Relaxed crystal structures

InTi4Se8 (R-3m), relaxed in r2SCAN+rVV10:
{"group": "R-3m", "cell": {"a": 7.128, "c": 21.176}, "sites": [["In", "3a", 0, 0, 0], ["Ti", "3b", 0, 0, 0.5], ["Ti", "9d", 0.5, 0, 0.5], ["Se", "6c", 0, 0, 0.2385], ["Se", "18h", 0.166, 0.834, 0.5725]]}

In2GeSe (R-3m), relaxed in r2SCAN+rVV10:
{"group": "R-3m", "cell": {"a": 4.026, "c": 48.72}, "sites": [["In", "6c", 0, 0, 0.0285], ["In", "6c", 0, 0, 0.443], ["Ge", "6c", 0, 0, 0.3893], ["Se", "6c", 0, 0, 0.8021]]}
